Relaxed point defects in Sr11Pb4Ti10O35 (P1)

Each is one defect in a periodic cell, named by the atoms that it adds and removes. Nearby atoms may have rearranged, and its site needn't be the most stable one. Unless it was free, the lattice is the bulk crystal's, which may come from another functional.

O in place of one Sr atom (O71Pb8Sr21Ti20, charge +4), loosely relaxed in r2SCAN:
120
Lattice="-4.2853 4.3916 -10.2156 4.4636 -4.3246 -10.2675 -8.7839 -8.7511 0.0998" pbc="T T T"
Sr -4.217 -4.31 -20.337
O -6.859 -7.791 -18.487
O -2.468 -3.413 -18.455
O -1.602 -0.846 -18.402
Ti -8.575 -8.691 -18.321
Ti -5.093 -6.916 -18.346
O -5.953 -5.148 -18.331
Sr -4.166 -4.235 -16.632
Sr -0.674 -2.499 -16.64
O -8.573 -8.629 -16.512
O -5.127 -6.988 -16.473
Sr -7.745 -6.1 -16.526
O -3.423 -1.731 -15.988
O -7.835 -5.118 -14.192
O -4.681 -4.345 -14.196
Pb -6.626 -3.387 -14.179
O -1.048 -2.662 -14.176
O -6.469 -1.261 -14.22
O -2.693 0.655 -14.18
O -5.476 -9.832 -14.067
Pb 2.153 -3.3 -14.111
Pb -5.028 -6.948 -13.994
Pb -1.609 -5.072 -14.034
Pb -10.367 -4.984 -13.99
Pb -2.978 -1.547 -13.922
O -7.458 -7.462 -13.475
O -4.334 -0.443 -12.448
O -3.693 2.484 -12.371
O -2.895 -3.144 -12.347
Ti -7.785 -5.985 -12.236
O -3.283 -5.997 -12.205
O -0.192 -4.471 -12.229
O -5.709 -2.863 -12.16
Ti -0.628 -2.53 -12.192
O 1.094 -1.94 -12.227
Ti -2.353 0.979 -12.219
O -7.229 -7.999 -12.138
Ti -2.544 -7.846 -12.107
O -0.777 -7.223 -12.124
O -9.688 -6.707 -12.082
O -6.005 -5.518 -12.052
Ti -4.364 -4.351 -12.104
O -8.092 -1.486 -12.055
Ti -6.183 -0.956 -12.092
O -1.547 -0.791 -12.148
Ti -5.907 -9.628 -12.035
O -4.462 -8.447 -11.984
Ti -9.588 -2.615 -11.951
O -8.589 -4.218 -11.923
O -5.06 -11.283 -11.824
O 0.993 -6.072 -10.272
O -4.286 -4.297 -10.255
O -0.812 -2.681 -10.318
O -6.061 -0.871 -10.254
O -2.623 0.939 -10.341
O -4.372 4.176 -10.251
O -6.158 -9.423 -10.182
O -2.513 -7.874 -10.154
Sr -1.68 -5.198 -10.2
Sr 1.883 -3.462 -10.231
Sr -3.375 -1.698 -10.208
Sr 0.087 0.029 -10.233
Sr -5.127 1.728 -10.192
Sr -3.406 -10.444 -10.052
Sr -5.185 -6.95 -10.089
O -7.812 -6.148 -10.137
Sr -6.944 -3.484 -10.054
O -9.63 -2.47 -10.097
Sr -10.415 -5.24 -10.031
Ti 0.983 -6.064 -8.465
O 0.964 -1.698 -8.365
O -1.664 -0.848 -8.392
O -5.21 -11.334 -8.323
Ti -7.805 -6.112 -8.275
O -3.432 -6.084 -8.253
O -4.293 0.042 -8.301
O -4.285 -8.717 -8.175
Ti -2.558 -7.832 -8.19
O -9.549 -6.987 -8.172
O -0.765 -6.919 -8.194
O -6.064 -5.199 -8.207
O -8.7 -4.357 -8.186
O 0.125 -4.351 -8.217
O -2.53 -3.484 -8.243
O -5.149 -2.58 -8.238
Ti -0.773 -2.581 -8.217
O -7.787 -1.734 -8.172
Ti -2.535 0.897 -8.223
O -3.378 2.638 -8.235
Ti -6.076 -9.613 -8.147
O -6.927 -7.817 -8.106
Ti -4.278 -4.319 -8.126
Ti -6.016 -0.848 -8.124
Sr -8.676 -8.687 -6.37
Sr -5.191 -6.961 -6.412
Sr -1.615 -5.227 -6.427
Sr -6.946 -3.506 -6.388
Sr 1.892 -3.491 -6.413
O -0.748 -2.481 -6.36
Sr -3.382 -1.707 -6.407
O -6.066 -9.655 -6.258
Sr -10.419 -5.214 -6.301
O -4.32 -4.338 -6.255
O -5.953 -0.806 -6.274
O -2.496 0.825 -6.342
O -2.538 -7.732 -6.183
O -7.783 -6.044 -6.062
O -3.795 -1.861 -3.95
O -5.665 -6.969 -3.891
Pb -7.768 -6.074 -3.855
O -7.104 -3.861 -3.878
O -8.664 -8.182 -3.837
Sr -4.453 -4.414 -3.755
Pb -0.74 -2.891 -3.732
Ti -3.496 -1.744 -2.137
O -1.888 -0.731 -2.132
O -2.49 -3.474 -2.047
O -6.606 -5.467 -1.905
Ti -8.721 -8.762 -1.763
O -6.967 -8.166 -1.688

O in place of one Sr atom (O71Pb8Sr21Ti20, charge -2), loosely relaxed in r2SCAN:
120
Lattice="-4.2853 4.3916 -10.2156 4.4636 -4.3246 -10.2675 -8.7839 -8.7511 0.0998" pbc="T T T"
O -1.553 -0.804 -18.594
O -5.962 -5.191 -18.54
O -2.428 -3.44 -18.523
Ti 0.162 0.045 -18.524
O -6.834 -7.809 -18.41
Sr -4.229 -4.301 -16.652
Sr -0.669 -2.545 -16.698
Sr -7.745 -6.095 -16.64
O -3.058 -1.717 -16.561
O -5.039 -6.878 -16.506
O -6.844 -3.672 -16.492
O -8.63 -8.684 -16.435
O -2.572 -7.798 -14.175
O -4.511 -4.406 -14.157
O -0.745 -2.486 -14.165
Pb -3.417 -1.572 -14.206
O -2.573 0.817 -14.24
O -6.232 -9.706 -14.112
O -8.009 -6.153 -14.121
Pb -6.767 -3.509 -14.063
Pb 1.969 -3.385 -14.11
Pb -4.974 -6.863 -14.016
Pb -10.281 -5.267 -13.99
Pb -1.51 -5.277 -14.009
Sr 0.101 0.023 -14.026
O -4.368 0.012 -12.271
Ti -6.038 -9.596 -12.178
Ti -7.761 -6.121 -12.152
O -3.491 -6.091 -12.174
Ti 1.009 -6.074 -12.197
O 0.037 -4.337 -12.159
O -2.571 -3.471 -12.155
Ti -0.765 -2.582 -12.245
Ti -2.532 0.889 -12.177
O -3.438 2.662 -12.22
O -4.345 -8.702 -12.141
O -7.004 -7.855 -12.123
Ti -2.529 -7.821 -12.118
O -9.632 -6.997 -12.088
O -0.845 -6.938 -12.148
O -6.117 -5.235 -12.08
O -8.759 -4.36 -12.126
Ti -4.244 -4.299 -12.113
Ti -9.531 -2.62 -12.136
O -5.228 -2.614 -12.087
O -7.842 -1.709 -12.082
O 0.918 -1.687 -12.098
O -1.692 -0.827 -12.133
O -5.253 -11.327 -12.022
Ti -6.056 -0.857 -12.041
Sr 1.828 -3.45 -10.274
O -2.656 0.924 -10.26
Sr -3.439 -10.45 -10.198
O -6.056 -9.52 -10.167
Sr 0.057 -8.681 -10.186
O -2.587 -7.776 -10.205
Sr -5.151 -6.95 -10.175
O -7.878 -6.104 -10.182
O 0.921 -6.103 -10.248
Sr -10.441 -5.22 -10.159
O -4.273 -4.369 -10.201
Sr -6.9 -3.5 -10.157
O -9.566 -2.638 -10.167
O -0.842 -2.61 -10.209
Sr -3.378 -1.748 -10.189
O -6.021 -0.815 -10.195
Sr 0.11 -0.001 -10.245
Sr -5.18 1.806 -10.204
Sr -1.649 -5.195 -10.147
O -13.013 -4.375 -10.114
O 0.992 -1.694 -8.357
O -0.764 -7.01 -8.256
O -6.072 -5.218 -8.274
O 0.145 -4.308 -8.295
O -5.181 -2.595 -8.281
O -1.658 -0.811 -8.341
O -5.18 -11.325 -8.235
Ti -6.053 -9.577 -8.234
O -4.3 -8.706 -8.245
O -6.935 -7.824 -8.199
O -9.58 -6.962 -8.214
Ti -7.792 -6.079 -8.214
O -3.483 -6.112 -8.194
Ti 0.916 -6.079 -8.204
O -8.686 -4.347 -8.203
O -2.574 -3.407 -8.212
Ti -9.578 -2.586 -8.196
Ti -0.782 -2.629 -8.228
O -7.79 -1.715 -8.243
Ti -6.031 -0.855 -8.152
O -4.276 0.011 -8.212
Ti -2.514 0.887 -8.243
O -3.403 2.646 -8.236
Ti -2.549 -7.784 -8.131
Ti -4.242 -4.348 -8.082
Sr 1.834 -3.456 -6.524
Sr -8.655 -8.686 -6.388
Sr -5.181 -6.971 -6.397
Sr -10.443 -5.225 -6.369
Sr -6.962 -3.473 -6.423
Sr -3.376 -1.747 -6.408
O -0.666 -2.325 -6.346
O -6.029 -0.87 -6.253
O -2.482 0.897 -6.298
O -6.029 -9.584 -6.241
O -7.8 -6.079 -6.243
O -4.523 -4.275 -6.239
O -1.146 -4.912 -4.851
Pb -0.751 -2.73 -3.991
O -5.408 -6.878 -3.895
O -2.131 -5.448 -3.889
O -3.692 -1.812 -3.922
O -8.875 -8.581 -3.849
Pb -7.765 -6.131 -3.774
Sr -4.411 -4.35 -3.736
Ti -8.75 -8.754 -1.927
O -2.683 -3.509 -1.93
O -1.787 -0.858 -1.888
O -7.071 -7.823 -1.848
O -6.151 -5.217 -1.845

O in place of one Sr atom (O71Pb8Sr21Ti20, charge -4), loosely relaxed in r2SCAN:
120
Lattice="-4.2853 4.3916 -10.2156 4.4636 -4.3246 -10.2675 -8.7839 -8.7511 0.0998" pbc="T T T"
O -2.419 -3.467 -18.696
O -5.995 -5.205 -18.514
O -1.587 -0.81 -18.538
Ti 0.154 0.029 -18.523
O -6.851 -7.83 -18.357
Sr -4.215 -4.356 -16.673
Sr -0.664 -2.588 -16.704
Sr -7.752 -6.101 -16.628
O -3.067 -2.071 -16.627
O -5.03 -6.882 -16.497
O -6.875 -3.658 -16.48
O -8.637 -8.698 -16.41
Pb -3.63 -1.629 -14.354
O -2.565 -7.829 -14.167
O -4.549 -4.463 -14.174
O -0.728 -2.494 -14.166
O -6.207 -9.744 -14.106
O -8.03 -6.187 -14.084
Pb 1.964 -3.407 -14.136
O -2.15 1.093 -14.114
Pb -5.017 -6.845 -14.003
Pb -10.302 -5.33 -14.014
Pb -1.553 -5.28 -14.027
Pb -6.779 -3.43 -14.044
O -6.333 -1.028 -13.992
Sr 0.137 -0.001 -14.013
Ti -0.804 -2.58 -12.266
O -4.307 0.039 -12.313
Ti -2.51 0.908 -12.254
Ti -6.048 -9.62 -12.164
O -3.511 -6.112 -12.182
Ti 0.986 -6.054 -12.192
O 0.022 -4.34 -12.188
O -3.418 2.685 -12.231
O -4.35 -8.735 -12.113
O -6.986 -7.863 -12.111
Ti -2.542 -7.83 -12.11
O -0.87 -6.938 -12.124
Ti -7.793 -6.131 -12.135
O -6.116 -5.248 -12.104
O -8.741 -4.349 -12.075
Ti -4.276 -4.309 -12.109
O -2.574 -3.498 -12.103
Ti -9.526 -2.622 -12.126
O -5.242 -2.647 -12.088
O 0.914 -1.695 -12.11
Ti -6.057 -0.841 -12.148
O -1.675 -0.813 -12.106
O -5.271 -11.343 -11.989
O -9.562 -6.969 -11.855
O -7.875 -1.725 -11.91
Sr 1.795 -3.457 -10.262
Sr 0.101 -0.01 -10.253
Sr -5.189 1.789 -10.258
Sr -3.453 -10.47 -10.197
Sr 0.043 -8.675 -10.205
O -2.621 -7.779 -10.193
Sr -5.171 -6.951 -10.167
O 0.874 -6.045 -10.25
Sr -10.465 -5.23 -10.166
O -4.324 -4.414 -10.202
Sr -6.892 -3.49 -10.169
O -0.796 -2.638 -10.207
Sr -3.396 -1.727 -10.242
O -5.897 -0.874 -10.202
O -2.715 0.979 -10.244
O -6.107 -9.538 -10.142
O -7.746 -6.072 -10.125
Sr -1.669 -5.184 -10.143
O -13.024 -4.395 -10.093
O -9.672 -2.679 -10.131
O -1.659 -0.776 -8.476
O -0.783 -7.037 -8.281
O -2.601 -3.399 -8.272
O -5.202 -2.629 -8.259
O -7.814 -1.719 -8.302
O 0.976 -1.722 -8.27
Ti -6.053 -0.84 -8.252
Ti -2.53 0.881 -8.318
O -5.171 -11.325 -8.245
Ti -6.067 -9.591 -8.216
O -4.328 -8.704 -8.235
O -6.953 -7.843 -8.151
O -9.58 -6.937 -8.237
Ti -7.796 -6.077 -8.209
O -3.48 -6.112 -8.176
Ti 0.9 -6.085 -8.204
O -6.056 -5.235 -8.18
O -8.679 -4.346 -8.186
O 0.115 -4.324 -8.229
Ti -9.596 -2.599 -8.21
Ti -0.812 -2.624 -8.22
O -4.273 -0.001 -8.175
O -3.429 2.647 -8.214
Ti -2.561 -7.782 -8.127
Ti -4.261 -4.339 -8.067
Sr 1.891 -3.451 -6.467
Sr -8.712 -8.652 -6.387
Sr -5.191 -6.977 -6.381
Sr -10.443 -5.25 -6.371
Sr -6.966 -3.456 -6.423
O -0.959 -2.131 -6.408
Sr -3.457 -1.705 -6.428
O -6.085 -0.863 -6.288
O -2.461 0.909 -6.302
O -6.01 -9.613 -6.216
O -7.821 -6.086 -6.205
O -4.482 -4.259 -6.211
O 0.061 -4.349 -5.284
Pb -0.941 -2.886 -4.166
O -8.9 -8.564 -3.855
O -5.341 -6.799 -3.861
O -3.779 -1.828 -3.917
Pb -7.773 -6.107 -3.759
Sr -4.383 -4.366 -3.712
Ti 0.027 -0.022 -2.063
O -7.099 -7.806 -1.858
O -1.806 -0.863 -1.866
O -6.156 -5.215 -1.808
O -2.72 -3.526 -1.844

O in place of one Sr atom (O71Pb8Sr21Ti20, charge +1, atomic moments summing to 0.9 μB), loosely relaxed in r2SCAN:
120
Lattice="-4.2853 4.3916 -10.2156 4.4636 -4.3246 -10.2675 -8.7839 -8.7511 0.0998" pbc="T T T"
Sr -4.254 -4.309 -20.348
O -5.947 -5.188 -18.55
O -1.552 -0.828 -18.583
O -6.857 -7.804 -18.435
O -2.461 -3.442 -18.444
Ti -3.377 -1.697 -18.358
Ti 0.157 0.042 -18.439
Sr -0.685 -2.566 -16.694
Sr -7.744 -6.084 -16.645
Sr -4.251 -4.304 -16.639
O -5.068 -6.898 -16.515
O -6.881 -3.687 -16.513
O -3.097 -1.694 -16.518
O 0.14 0.053 -16.532
O -4.495 -4.336 -14.156
O -0.944 -2.544 -14.194
O -5.86 -1.084 -14.198
O -2.888 0.824 -14.246
O -6.205 -9.524 -14.104
O -7.912 -6.114 -14.123
Pb 1.904 -3.537 -14.066
Pb -3.292 -1.685 -14.073
Pb -4.996 -6.923 -14.001
Pb -1.503 -5.156 -14.022
Pb -6.784 -3.619 -14.042
Sr 0.153 0.011 -14.02
Pb -10.224 -5.165 -13.942
O -5.089 -11.309 -12.199
Ti -6.016 -9.574 -12.205
O -0.694 -7.173 -12.248
O -9.742 -6.829 -12.211
Ti 1.013 -6.066 -12.162
O -3.297 -6.021 -12.228
O -8.598 -4.262 -12.19
O -2.695 -3.257 -12.196
O 0.964 -1.843 -12.188
O -7.896 -1.481 -12.153
O -1.535 -0.736 -12.233
O -3.771 2.458 -12.236
O -4.407 -8.576 -12.107
O -7.13 -7.916 -12.063
Ti -2.475 -7.815 -12.125
Ti -7.758 -6.131 -12.122
O -6.035 -5.367 -12.09
O -0.154 -4.426 -12.128
Ti -4.248 -4.318 -12.118
O -5.416 -2.682 -12.079
Ti -9.479 -2.555 -12.141
Ti -0.755 -2.579 -12.138
O -4.199 -0.256 -12.099
Ti -2.541 0.874 -12.104
Ti -5.989 -0.869 -11.999
O 0.942 -6.228 -10.282
O -2.544 0.958 -10.257
Sr -3.439 -10.423 -10.164
O -6.078 -9.652 -10.208
O -2.523 -7.753 -10.232
Sr -5.143 -6.968 -10.161
O -7.938 -6.074 -10.208
O -13.017 -4.397 -10.167
O -4.236 -4.373 -10.233
Sr 1.828 -3.422 -10.202
O -9.551 -2.649 -10.204
O -0.861 -2.57 -10.236
O -6.125 -0.723 -10.202
Sr -8.659 -8.744 -10.098
Sr -10.407 -5.201 -10.104
Sr -1.663 -5.214 -10.076
Sr -6.926 -3.516 -10.134
Sr -3.389 -1.754 -10.121
Sr -5.189 1.791 -10.134
O -4.292 -8.733 -8.315
O -6.912 -7.825 -8.281
O -6.075 -5.199 -8.326
O 0.154 -4.296 -8.331
O -5.163 -2.575 -8.337
O 0.952 -1.691 -8.314
O -1.675 -0.838 -8.3
O -4.289 0.044 -8.27
O -5.201 -11.365 -8.235
Ti -6.047 -9.579 -8.233
O -9.557 -6.991 -8.172
O -0.778 -6.984 -8.232
Ti -7.788 -6.076 -8.197
O -3.503 -6.122 -8.218
O -8.707 -4.356 -8.2
O -2.552 -3.431 -8.212
Ti -9.581 -2.589 -8.174
Ti -0.799 -2.622 -8.156
O -7.787 -1.741 -8.232
Ti -2.513 0.895 -8.184
O -3.386 2.655 -8.244
Ti -2.552 -7.787 -8.127
Ti -4.256 -4.351 -8.108
Ti -6.044 -0.86 -8.136
Sr 1.802 -3.454 -6.5
Sr -8.637 -8.697 -6.389
Sr -5.182 -6.971 -6.407
Sr -6.957 -3.478 -6.423
Sr -3.388 -1.737 -6.415
O -6.014 -9.554 -6.302
O -7.745 -6.087 -6.279
Sr -10.419 -5.225 -6.345
O -4.536 -4.265 -6.282
O -0.68 -2.34 -6.255
O -5.984 -0.876 -6.263
O -2.514 0.899 -6.293
O -1.647 -4.351 -4.795
O -0.347 -0.369 -4.014
O -5.378 -6.837 -3.906
O -7.065 -3.676 -3.908
Pb -0.649 -2.556 -3.88
O -3.609 -1.616 -3.937
Pb -7.687 -5.999 -3.777
Sr -4.26 -4.316 -3.824
O -2.288 -3.365 -2.231
O -7.01 -8.088 -1.954
Ti -8.773 -8.729 -1.802
O -6.342 -5.343 -1.818
O -1.928 -0.658 -1.828

O in place of one Sr atom (O71Pb8Sr21Ti20, charge +5, atomic moments summing to 0.9 μB), loosely relaxed in r2SCAN:
120
Lattice="-4.2853 4.3916 -10.2156 4.4636 -4.3246 -10.2675 -8.7839 -8.7511 0.0998" pbc="T T T"
Sr -4.207 -4.311 -20.33
O -6.85 -7.789 -18.464
O -2.461 -3.413 -18.467
O -1.604 -0.845 -18.405
Ti -8.577 -8.694 -18.313
Ti -5.093 -6.914 -18.344
O -5.955 -5.153 -18.316
Sr -4.158 -4.241 -16.638
Sr -0.674 -2.503 -16.638
O -8.579 -8.632 -16.507
Sr -7.743 -6.106 -16.511
O -5.1 -6.991 -16.428
O -3.433 -1.749 -15.985
O -2.749 -8.119 -14.162
O -7.872 -5.12 -14.17
O -4.72 -4.484 -14.206
Pb -6.638 -3.403 -14.182
O -1.028 -2.651 -14.17
O -6.487 -1.265 -14.221
O -2.688 0.669 -14.182
O -5.486 -9.86 -14.073
Pb 2.152 -3.326 -14.123
Pb -4.955 -6.959 -14.001
Pb -1.595 -5.063 -14.039
Pb -2.965 -1.53 -13.929
O -7.348 -7.488 -13.495
O -2.916 -3.147 -12.377
O -4.335 -0.433 -12.448
O -3.674 2.489 -12.371
O -7.23 -7.994 -12.189
O -3.291 -5.994 -12.224
Ti -7.794 -5.939 -12.212
O -0.183 -4.466 -12.226
O -5.705 -2.877 -12.186
Ti -0.618 -2.534 -12.194
O 1.102 -1.924 -12.214
O -1.545 -0.79 -12.155
Ti -2.34 0.983 -12.22
Ti -2.551 -7.836 -12.069
O -0.796 -7.223 -12.128
O -9.656 -6.715 -12.139
Ti -4.369 -4.357 -12.093
O -8.104 -1.482 -12.058
Ti -6.181 -0.948 -12.107
Ti -5.91 -9.665 -12.028
O -4.53 -8.376 -12.045
O -6.018 -5.526 -12.023
O -8.585 -4.207 -11.893
Ti -9.598 -2.602 -11.949
O -5.034 -11.275 -11.817
O 0.992 -6.077 -10.281
O -4.275 -4.295 -10.258
O -0.824 -2.681 -10.325
O -6.061 -0.893 -10.268
O -2.587 0.958 -10.348
O -4.36 4.18 -10.252
O -6.138 -9.411 -10.188
O -2.547 -7.887 -10.162
Sr -1.674 -5.193 -10.185
Sr 1.889 -3.473 -10.221
Sr -3.368 -1.694 -10.208
Sr 0.086 0.024 -10.207
Sr -5.117 1.725 -10.194
Sr -5.187 -6.953 -10.07
O -7.834 -6.159 -10.141
Sr -6.939 -3.47 -10.051
O -9.647 -2.448 -10.087
Sr -3.408 -10.455 -10.024
Sr -10.413 -5.238 -10.024
Ti 0.982 -6.068 -8.476
O 0.968 -1.701 -8.382
O -1.658 -0.844 -8.392
O -5.207 -11.335 -8.321
Ti -7.803 -6.113 -8.27
O -4.286 0.04 -8.323
O -4.285 -8.717 -8.16
Ti -2.563 -7.832 -8.164
O -9.549 -6.98 -8.16
O -0.767 -6.927 -8.206
O -3.429 -6.088 -8.246
O -6.062 -5.199 -8.221
O 0.125 -4.354 -8.223
O -8.697 -4.349 -8.189
O -2.529 -3.482 -8.236
O -5.147 -2.584 -8.24
Ti -0.772 -2.582 -8.214
O -7.788 -1.735 -8.164
Ti -2.533 0.9 -8.213
O -3.38 2.638 -8.233
Ti -6.075 -9.617 -8.138
O -6.927 -7.818 -8.111
Ti -4.274 -4.319 -8.113
Ti -6.009 -0.847 -8.127
Sr -8.675 -8.693 -6.375
Sr -5.199 -6.95 -6.402
Sr -1.614 -5.231 -6.422
Sr -6.942 -3.51 -6.4
Sr 1.892 -3.481 -6.422
O -0.738 -2.483 -6.361
Sr -3.378 -1.707 -6.404
O -6.075 -9.651 -6.254
Sr -10.421 -5.207 -6.302
O -5.936 -0.802 -6.282
O -2.5 0.82 -6.335
O -2.533 -7.738 -6.182
O -4.328 -4.333 -6.249
O -7.778 -6.046 -6.067
O -5.679 -6.954 -3.877
Pb -7.784 -6.074 -3.865
O -3.794 -1.859 -3.944
Pb -6.107 -9.365 -3.786
O -8.669 -8.191 -3.835
Sr -4.468 -4.412 -3.755
Pb -0.733 -2.88 -3.736
O -2.5 -3.48 -2.051
Ti -3.485 -1.74 -2.135
O -1.878 -0.736 -2.121
O -6.645 -5.448 -1.928
Ti -8.71 -8.769 -1.763
O -6.959 -8.159 -1.686

O in place of one Sr atom (O71Pb8Sr21Ti20, charge -1, atomic moments summing to 0.9 μB), loosely relaxed in r2SCAN:
120
Lattice="-4.2853 4.3916 -10.2156 4.4636 -4.3246 -10.2675 -8.7839 -8.7511 0.0998" pbc="T T T"
O -2.422 -3.44 -18.558
O -1.549 -0.793 -18.564
O -6.836 -7.815 -18.455
O -5.97 -5.193 -18.514
Ti 0.169 0.045 -18.489
Sr -4.226 -4.263 -16.653
Sr -0.669 -2.566 -16.698
Sr -7.746 -6.088 -16.646
O -3.046 -1.764 -16.56
O -5.056 -6.912 -16.517
O -6.86 -3.662 -16.5
O -8.614 -8.649 -16.446
O -2.54 -7.689 -14.171
O -4.512 -4.443 -14.169
O -0.916 -2.349 -14.177
Pb -3.202 -1.64 -14.17
O -2.579 0.746 -14.225
O -6.224 -9.729 -14.116
O -7.981 -6.078 -14.118
Pb -6.772 -3.567 -14.05
Pb 2.027 -3.405 -14.109
Pb -4.958 -6.877 -14.028
Pb -1.546 -5.308 -14.015
Pb -10.252 -5.195 -13.997
Sr 0.12 0.047 -14.022
O -3.439 2.668 -12.306
Ti -6.037 -9.59 -12.179
O -4.335 -8.714 -12.162
O -6.981 -7.84 -12.151
Ti 0.998 -6.092 -12.207
O 0.051 -4.316 -12.202
O -2.586 -3.452 -12.176
O -5.23 -2.583 -12.177
Ti -0.745 -2.603 -12.169
O -4.397 0.065 -12.231
Ti -2.536 -7.828 -12.106
O -9.621 -7.004 -12.109
O -0.855 -6.914 -12.103
Ti -7.761 -6.117 -12.133
O -3.508 -6.085 -12.122
O -6.13 -5.197 -12.07
O -8.776 -4.363 -12.093
Ti -4.243 -4.305 -12.12
Ti -9.516 -2.611 -12.124
O -7.842 -1.701 -12.144
O 0.893 -1.656 -12.125
O -1.731 -0.827 -12.064
Ti -2.511 0.882 -12.148
O -5.278 -11.338 -12.018
Ti -6.047 -0.86 -12.015
Sr 1.835 -3.467 -10.254
O -2.66 0.994 -10.253
O -4.25 4.323 -10.254
Sr -3.438 -10.436 -10.184
O -6.071 -9.508 -10.186
Sr 0.057 -8.679 -10.181
O -2.591 -7.826 -10.205
Sr -5.158 -6.955 -10.171
O -7.871 -6.132 -10.183
O 0.946 -6.056 -10.244
O -4.302 -4.298 -10.22
O -0.843 -2.65 -10.237
O -9.559 -2.583 -10.185
Sr -3.382 -1.753 -10.166
O -6.037 -0.873 -10.194
Sr -5.188 1.8 -10.179
Sr -8.663 -8.74 -10.13
Sr -10.429 -5.219 -10.142
Sr -1.655 -5.21 -10.129
Sr -6.899 -3.496 -10.147
O 0.984 -1.709 -8.368
O -1.647 -0.814 -8.376
O -5.17 -11.328 -8.275
O -0.762 -7.012 -8.283
O -6.068 -5.223 -8.286
O 0.138 -4.311 -8.272
Ti -6.056 -9.584 -8.232
O -4.309 -8.701 -8.246
O -6.944 -7.831 -8.191
O -9.583 -6.956 -8.21
Ti -7.789 -6.08 -8.204
O -3.477 -6.1 -8.247
Ti 0.922 -6.079 -8.204
O -8.68 -4.34 -8.242
O -2.581 -3.395 -8.215
Ti -9.573 -2.58 -8.188
O -5.191 -2.596 -8.235
Ti -0.787 -2.636 -8.192
O -7.797 -1.708 -8.217
O -4.277 0.006 -8.24
Ti -2.511 0.882 -8.234
O -3.409 2.647 -8.2
Ti -2.551 -7.783 -8.131
Ti -4.248 -4.346 -8.089
Ti -6.034 -0.856 -8.135
Sr 1.836 -3.453 -6.512
Sr -8.663 -8.694 -6.397
Sr -5.167 -6.967 -6.403
Sr -10.417 -5.215 -6.371
Sr -6.97 -3.485 -6.423
Sr -3.368 -1.734 -6.387
O -6.033 -9.597 -6.262
O -7.812 -6.074 -6.253
O -0.677 -2.336 -6.345
O -2.48 0.868 -6.307
O -4.517 -4.304 -6.247
O -6.019 -0.832 -6.248
O -1.083 -5.077 -4.832
O -2.124 -5.387 -3.982
O -8.913 -8.541 -3.877
O -5.432 -6.967 -3.904
Pb -0.662 -2.69 -3.877
O -3.727 -1.848 -3.907
Pb -7.796 -6.207 -3.757
Sr -4.453 -4.348 -3.73
Ti 0.031 -0.007 -1.967
O -6.141 -5.205 -1.903
O -2.714 -3.527 -1.908
O -1.78 -0.886 -1.949
O -7.091 -7.802 -1.845
